Relaxed structures: Pm-3m Sr3BiN(100) on I-4 Cu2ZnSnS4(100)

2 cells of Sr3BiN(100) on 1 of Cu2ZnSnS4(100), with [001] along [010]; the film is strained by +3.6% and +3.4% in the plane and −1.3% along its normal. The learned potential PET-MAD placed the film on the substrate, for up to three pairs of terminations. DFT then relaxed up to 6 Å on each side of the interface, with the rest of the substrate held and the rest of the film rigid, and the same atoms of each slab alone.

The interface (10 Bi, 18 Cu, 10 N, 36 S, 9 Sn, 30 Sr and 9 Zn atoms), relaxed in r2SCAN+rVV10:
122
Lattice="5.3958 0 0 0 10.7689 0 0 0 64" pbc="T T F"
S 1.843 4.797 6.807
S 3.369 6.274 6.911
Sn 2.123 8.341 8.021
Zn 5.387 5.524 8.197
Cu 2.264 3.329 8.397
Cu 0.347 10.395 8.787
S 1.499 1.409 9.33
S 4.068 4.079 9.482
S 4.008 9.297 9.495
S 1.252 6.74 9.705
Cu 2.706 5.37 10.8
Zn 2.773 10.751 10.793
Sn 0.036 2.68 10.885
Cu 5.345 8.118 10.948
S 4.066 6.667 12.152
S 1.294 9.521 12.162
S 4.011 1.289 12.278
S 1.458 4.083 12.261
Cu 0 0 13.557
Cu 2.698 2.692 13.557
Zn 0 5.385 13.557
Sn 2.698 8.077 13.557
S 1.393 1.3 14.828
S 3.968 4.085 14.863
S 1.305 6.684 14.985
S 4.125 9.469 14.95
Zn 2.698 0 16.255
Sn 0 2.692 16.255
Cu 2.698 5.385 16.255
Cu 0 8.077 16.255
S 4.091 6.684 17.526
S 1.428 4.085 17.648
S 1.27 9.469 17.561
S 4.003 1.3 17.683
Cu 0 0 18.953
Cu 2.698 2.692 18.953
Zn 0 5.385 18.953
Sn 2.698 8.077 18.953
S 1.393 1.3 20.224
S 3.968 4.085 20.258
S 4.125 9.469 20.346
S 1.305 6.684 20.381
Zn 2.698 0 21.651
Sn 0 2.692 21.651
Cu 2.698 5.385 21.651
Cu 0 8.077 21.651
S 4.091 6.684 22.922
S 1.428 4.085 23.044
S 1.27 9.469 22.956
S 4.003 1.3 23.079
Cu 0 0 24.349
Cu 2.698 2.692 24.349
Zn 0 5.385 24.349
Sn 2.698 8.077 24.349
S 1.422 1.271 25.597
S 3.96 4.085 25.646
S 4.134 9.458 25.733
S 1.26 6.745 25.789
Sn 0.011 2.655 27.003
Cu 2.681 5.43 27.019
Zn 2.619 10.645 27.057
Cu 5.373 8.135 27.186
S 3.954 6.783 28.314
S 4.079 1.147 28.371
S 1.347 4.157 28.369
S 1.327 9.444 28.527
Cu 3.003 2.933 29.079
Zn 5.222 5.543 29.695
Cu 1.396 0.087 30.222
Sn 2.971 8.258 30.173
S 4.141 3.811 30.819
S 1.266 6.62 31.148
Sr 4.15 0.837 31.46
N 1.484 1.122 31.698
Sr 1.454 3.607 31.762
Sr 1.442 0.733 34.128
Sr 1.405 6.857 34.077
Bi 4.139 3.711 34.348
Bi 4.118 9.21 34.449
Sr 1.432 3.795 36.584
Sr 4.13 1.095 36.729
N 1.423 6.507 36.698
Sr 4.121 6.476 36.661
N 1.431 1.079 36.782
Sr 1.427 9.165 36.839
Sr 1.427 1.097 39.288
Bi 4.125 3.789 39.288
Sr 1.427 6.482 39.288
Bi 4.125 9.174 39.288
N 1.427 1.097 41.858
Sr 4.125 1.097 41.858
Sr 1.427 3.789 41.858
N 1.427 6.482 41.858
Sr 4.125 6.482 41.858
Sr 1.427 9.174 41.858
Sr 1.427 1.097 44.428
Bi 4.125 3.789 44.428
Sr 1.427 6.482 44.428
Bi 4.125 9.174 44.428
N 1.427 1.097 46.998
Sr 4.125 1.097 46.998
Sr 1.427 3.789 46.998
N 1.427 6.482 46.998
Sr 4.125 6.482 46.998
Sr 1.427 9.174 46.998
Sr 1.427 1.097 49.568
Bi 4.125 3.789 49.568
Sr 1.427 6.482 49.568
Bi 4.125 9.174 49.568
Sr 1.426 3.809 51.986
Sr 4.127 1.064 52.145
N 1.425 6.487 52.098
Sr 4.126 6.513 52.15
N 1.427 1.118 52.207
Sr 1.427 9.119 52.267
Bi 4.121 3.769 54.472
Sr 1.428 1.356 54.617
Sr 1.423 5.983 54.694
Bi 4.119 9.218 54.764
N 1.43 6.656 57.042
Sr 1.428 8.874 56.972
Sr 4.117 6.097 57.121

The strained slab of Pm-3m Sr3BiN(100) alone (10 Bi, 10 N and 30 Sr atoms), relaxed in r2SCAN+rVV10:
50
Lattice="5.3958 0 0 0 10.7689 0 0 0 40.32" pbc="T T F"
Sr 4.195 0.721 7.484
N 1.262 1.3 7.572
Sr 1.377 3.53 7.694
Bi 4.082 3.854 9.838
Sr 1.462 0.603 9.906
Sr 1.435 6.742 9.99
Bi 4.138 9.132 10.117
Sr 1.422 3.727 12.321
Sr 4.136 1.113 12.439
N 1.424 6.516 12.395
N 1.417 1.104 12.473
Sr 4.125 6.462 12.456
Sr 1.426 9.183 12.609
Sr 1.429 1.099 15.028
Bi 4.127 3.791 15.028
Sr 1.429 6.483 15.028
Bi 4.127 9.176 15.028
N 1.429 1.099 17.598
Sr 4.127 1.099 17.598
Sr 1.429 3.791 17.598
N 1.429 6.483 17.598
Sr 4.127 6.483 17.598
Sr 1.429 9.176 17.598
Sr 1.429 1.099 20.168
Bi 4.127 3.791 20.168
Sr 1.429 6.483 20.168
Bi 4.127 9.176 20.168
N 1.429 1.099 22.738
Sr 4.127 1.099 22.738
Sr 1.429 3.791 22.738
N 1.429 6.483 22.738
Sr 4.127 6.483 22.738
Sr 1.429 9.176 22.738
Sr 1.429 1.099 25.308
Bi 4.127 3.791 25.308
Sr 1.429 6.483 25.308
Bi 4.127 9.176 25.308
Sr 1.428 3.811 27.726
N 1.427 6.489 27.838
N 1.429 1.119 27.947
Sr 4.129 1.066 27.885
Sr 4.128 6.515 27.89
Sr 1.429 9.121 28.006
Bi 4.123 3.771 30.211
Sr 1.431 1.358 30.357
Sr 1.425 5.984 30.434
Bi 4.121 9.22 30.504
Sr 1.43 8.876 32.711
N 1.432 6.658 32.782
Sr 4.12 6.099 32.861

The interface (10 Bi, 18 Cu, 10 N, 36 S, 9 Sn, 30 Sr and 9 Zn atoms), relaxed in r2SCAN+rVV10:
122
Lattice="5.3958 0 0 0 10.7689 0 0 0 64" pbc="T T F"
S 3.938 6.584 6.725
S 1.429 9.623 6.661
Sn 2.661 8.156 7.974
Zn 5.148 5.97 8.425
Cu 0.255 10.191 8.367
Cu 2.686 2.675 9.193
S 1.24 1.166 9.519
S 4.138 4.163 9.571
S 4.058 9.38 9.649
S 1.423 6.748 9.669
Cu 2.729 5.372 10.946
Cu 0.019 8.05 10.93
Zn 2.709 10.719 10.943
Sn 0.029 2.676 11.034
S 4.102 6.687 12.245
S 1.262 9.462 12.283
S 3.975 1.28 12.408
S 1.463 4.11 12.38
Cu 0 0 13.672
Cu 2.698 2.692 13.672
Zn 0 5.385 13.672
Sn 2.698 8.077 13.672
S 1.393 1.3 14.942
S 3.968 4.085 14.977
S 1.305 6.684 15.099
S 4.125 9.469 15.065
Zn 2.698 0 16.37
Sn 0 2.692 16.37
Cu 2.698 5.385 16.37
Cu 0 8.077 16.37
S 4.091 6.684 17.64
S 1.27 9.469 17.675
S 4.003 1.3 17.797
S 1.428 4.085 17.762
Cu 0 0 19.067
Cu 2.698 2.692 19.067
Zn 0 5.385 19.067
Sn 2.698 8.077 19.067
S 1.393 1.3 20.338
S 3.968 4.085 20.373
S 1.305 6.684 20.495
S 4.125 9.469 20.46
Zn 2.698 0 21.765
Sn 0 2.692 21.765
Cu 2.698 5.385 21.765
Cu 0 8.077 21.765
S 4.091 6.684 23.036
S 1.27 9.469 23.07
S 4.003 1.3 23.193
S 1.428 4.085 23.158
Cu 0 0 24.463
Cu 2.698 2.692 24.463
Zn 0 5.385 24.463
Sn 2.698 8.077 24.463
S 1.396 1.306 25.703
S 3.972 4.065 25.773
S 1.312 6.675 25.886
S 4.111 9.499 25.869
Cu 0.005 8.073 27.128
Zn 2.683 0.062 27.154
Sn 0.04 2.697 27.159
Cu 2.664 5.338 27.174
S 4.101 6.666 28.355
S 1.238 9.535 28.396
S 1.42 4.04 28.579
S 4.031 1.337 28.681
Sn 2.647 8.085 29.701
Cu 5.021 10.369 29.661
Zn 5.089 5.13 29.814
Cu 4.194 2.775 30.313
S 1.406 6.532 30.994
S 3.96 9.337 31.302
N 4.425 4.173 31.473
Sr 1.66 3.598 31.771
Sr 4.198 6.512 32.397
Sr 4.294 9.772 34.372
Sr 4.341 3.591 34.517
Bi 1.61 1.304 34.565
Bi 1.567 6.409 34.639
Sr 4.293 6.595 36.87
Sr 1.601 9.263 36.892
N 4.295 9.354 36.851
Sr 1.611 3.909 37.018
N 4.303 3.859 36.972
Sr 4.3 1.227 37.132
Bi 1.605 1.223 39.547
Sr 4.302 3.915 39.547
Bi 1.605 6.607 39.547
Sr 4.302 9.3 39.547
Sr 4.302 1.223 42.117
Sr 1.605 3.915 42.117
N 4.302 3.915 42.117
Sr 4.302 6.607 42.117
Sr 1.605 9.3 42.117
N 4.302 9.3 42.117
Bi 1.605 1.223 44.687
Sr 4.302 3.915 44.687
Bi 1.605 6.607 44.687
Sr 4.302 9.3 44.687
Sr 4.302 1.223 47.257
Sr 1.605 3.915 47.257
N 4.302 3.915 47.257
Sr 4.302 6.607 47.257
Sr 1.605 9.3 47.257
N 4.302 9.3 47.257
Bi 1.605 1.223 49.827
Sr 4.302 3.915 49.827
Bi 1.605 6.607 49.827
Sr 4.302 9.3 49.827
Sr 4.302 6.627 52.245
Sr 1.607 3.883 52.404
Sr 1.605 9.331 52.409
N 4.301 9.306 52.357
Sr 4.303 1.168 52.526
N 4.302 3.936 52.466
Bi 1.601 6.587 54.73
Sr 4.304 4.174 54.876
Bi 1.599 1.267 55.023
Sr 4.299 8.801 54.953
Sr 4.303 0.924 57.23
N 4.305 9.475 57.3
Sr 1.597 8.916 57.38
